Relaxed structures from a DFT study of an ordered monolayer of the thiol C8H18S (R-SH → RS* + H*, R = octyl, H* on a surface anion) on bare wurtzite ZnO(10-10)

They can include metastable forms, forms that only their symmetry keeps from distorting, and reference structures, such as a clean host or a free molecule. Many lattices were held, and may come from another functional. Learned potentials proposed many of the starting structures, and made any amorphous part.

A slab (8 C, 18 H, 16 O, 1 S and 16 Zn atoms), relaxed in rev-vdW-DF2 with the first 16 atoms held:
59
Lattice="-3.2257 5.1962 0 -3.2257 -5.1962 0 0 0 42" pbc="T T F"
O -4.84 1.972 1
O -1.615 1.972 1
Zn -4.844 0.163 1.344
Zn -1.618 0.163 1.344
Zn -3.227 -2.618 1.815
Zn -3.227 2.578 1.815
O -3.231 -0.655 1.964
O -3.231 4.541 1.964
O -3.223 -3.255 3.765
O -3.223 1.941 3.765
Zn -3.227 -0.017 3.878
Zn -3.227 5.179 3.878
Zn -4.836 2.556 4.675
Zn -1.61 2.556 4.675
O -4.839 -0.666 4.758
O -1.613 -0.666 4.758
Zn -1.601 -0.021 6.648
O -4.816 1.935 6.591
O -1.641 1.959 6.597
Zn -4.85 -0.048 6.655
Zn -3.221 -2.607 7.498
O -3.212 -0.614 7.628
O -3.239 4.485 7.586
Zn -3.236 2.501 7.658
O -3.235 -3.298 9.316
Zn -6.366 -0.07 9.448
Zn -3.309 -0.032 9.529
O -3.253 1.964 9.647
Zn -4.746 -2.602 10.476
O -4.855 -0.674 10.461
O -1.601 -0.71 10.463
Zn -1.742 -2.783 10.55
H -1.526 -0.311 11.356
S -3.298 -3.271 12.302
H -3.321 -0.898 12.862
H -2.445 3.623 12.971
C -3.581 -1.822 13.404
C -5.035 -1.757 13.858
H -2.901 -1.932 14.264
H -2.112 2.461 14.278
H -0.896 -0.301 14.394
H -4.945 0.315 14.47
C -5.279 -0.654 14.89
C -3.522 4.653 15.293
H -3.881 3.669 15.654
H -4.659 -0.842 15.788
H -2.632 0.852 15.874
H -3.41 -3.701 16.002
C -0.55 0.515 16.367
C -2.018 0.643 16.772
H -2.376 -0.329 17.165
H -3.17 -4.916 17.263
H -4.369 2.069 17.348
H -1.909 2.702 17.416
C -2.264 1.734 17.816
C -3.732 1.854 18.222
H -4.098 0.915 18.671
H -1.646 1.528 18.708
H -3.888 2.659 18.957
